Relaxed crystal structures

LiPrTe (I4/mmm), relaxed in r2SCAN+rVV10:
{"group": "I4/mmm", "cell": {"a": 4.362, "c": 16.267}, "sites": [["Li", "4c", 0, 0.5, 0], ["Pr", "4e", 0, 0, 0.1769], ["Te", "4e", 0, 0, 0.3768]]}

LaSnTe (P4/nmm), relaxed in r2SCAN+rVV10:
{"group": "P4/nmm", "origin": 2, "cell": {"a": 4.369, "c": 9.867}, "sites": [["Sn", "2a", 0.75, 0.25, 0], ["La", "2c", 0.25, 0.25, 0.2841], ["Te", "2c", 0.25, 0.25, 0.6265]]}

InSbTe (P-3m1), relaxed in r2SCAN+rVV10:
{"group": "P-3m1", "cell": {"a": 4.359, "c": 10.82}, "sites": [["Sb", "1a", 0, 0, 0], ["Sb", "1b", 0, 0, 0.5], ["In", "2d", "1/3", "2/3", 0.1489], ["Te", "2d", "1/3", "2/3", 0.6687]]}

BaPbTe (P4/nmm), relaxed in r2SCAN+rVV10:
{"group": "P4/nmm", "origin": 2, "cell": {"a": 4.935, "c": 29.263}, "sites": [["Pb", "2a", 0.75, 0.25, 0], ["Pb", "2c", 0.25, 0.25, 0.0915], ["Te", "2c", 0.25, 0.25, 0.2023], ["Ba", "2c", 0.25, 0.25, 0.3207], ["Te", "2c", 0.25, 0.25, 0.4404], ["Ba", "2c", 0.25, 0.25, 0.5603], ["Te", "2c", 0.25, 0.25, 0.6807], ["Ba", "2c", 0.25, 0.25, 0.8015], ["Pb", "2c", 0.25, 0.25, 0.9257]]}

BeZrTe (P-3m1), relaxed in r2SCAN:
{"group": "P-3m1", "cell": {"a": 3.804, "c": 10.289}, "sites": [["Be", "2d", "1/3", "2/3", -0.0045], ["Zr", "2c", 0, 0, 0.1718], ["Te", "2d", "1/3", "2/3", 0.3501]]}

BeTaTe (Cmcm), relaxed in r2SCAN:
{"group": "Cmcm", "cell": {"a": 3.552, "b": 18.651, "c": 3.519}, "sites": [["Be", "4c", 0, 0.0271, 0.25], ["Ta", "4c", 0, 0.4357, 0.25], ["Te", "4c", 0, 0.1543, 0.25]]}

BeNbTe (Cmcm), relaxed in r2SCAN+rVV10:
{"group": "Cmcm", "cell": {"a": 3.528, "b": 18.105, "c": 3.54}, "sites": [["Be", "4c", 0, 0.0273, 0.25], ["Nb", "4c", 0, 0.4304, 0.25], ["Te", "4c", 0, 0.1591, 0.25]]}

BeMoTe (Cmcm), relaxed in r2SCAN:
{"group": "Cmcm", "cell": {"a": 3.346, "b": 18.895, "c": 3.367}, "sites": [["Be", "4c", 0, 0.0275, 0.25], ["Mo", "4c", 0, 0.432, 0.25], ["Te", "4c", 0, 0.155, 0.25]]}

AuBiSb (P213), relaxed in r2SCAN+rVV10:
{"group": "P2_13", "cell": {"a": 6.814}, "sites": [["Au", "4a", 0.9902, 0.9902, 0.9902], ["Sb", "4a", 0.3765, 0.3765, 0.3765], ["Bi", "4a", 0.6286, 0.6286, 0.6286]]}
